Relaxed point defects in BiSb3Lu4 (Pm-3m)

Each is one defect in a periodic cell, named by the atoms that it adds and removes. Nearby atoms may have rearranged, and its site needn't be the most stable one. Unless it was free, the lattice is the bulk crystal's, which may come from another functional.

One interstitial H atom (Bi4HLu16Sb12), relaxed in r2SCAN+rVV10 with the lattice free:
33
Lattice="6.0759 6.0759 6.0561 -6.0562 6.0759 -6.0759 -6.0759 6.0561 6.0759" pbc="T T T"
Lu -3.03 3.065 -3.035
Lu -9.056 9.092 -3.035
Bi -5.872 6.249 -0.192
Lu -0.057 3.032 -0.016
Lu -2.901 6.063 -0.006
Sb -3.009 9.112 -0.046
Lu 0.027 9.108 0.049
Lu -6.059 9.22 -0.006
Lu -9.09 12.064 -0.016
Lu -3.014 12.149 0.049
Lu 0.017 12.139 2.893
Sb 0.037 3.037 3.02
Sb -3.092 6.052 3.02
Lu -0.057 6.073 3.025
Sb -6.07 9.03 3.02
Lu -3.03 9.092 2.991
Lu -6.049 12.064 3.025
Sb -9.085 12.159 3.02
Sb 2.95 6.127 3.117
Sb 0.006 9.112 3.083
Sb -3.009 12.128 3.083
Sb -5.994 15.072 3.117
Sb -3.126 8.996 6.005
Bi 0.002 6.181 6.065
Sb 2.984 9.112 6.061
Bi -5.941 12.123 6.065
Sb -3.009 15.106 6.061
Lu -0.121 9.294 6.188
Lu -2.827 12 6.188
H -1.327 10.794 7.394
Lu -0.121 12 8.894
Lu -2.975 9.147 9.042
Bi 0.002 12.123 12.008
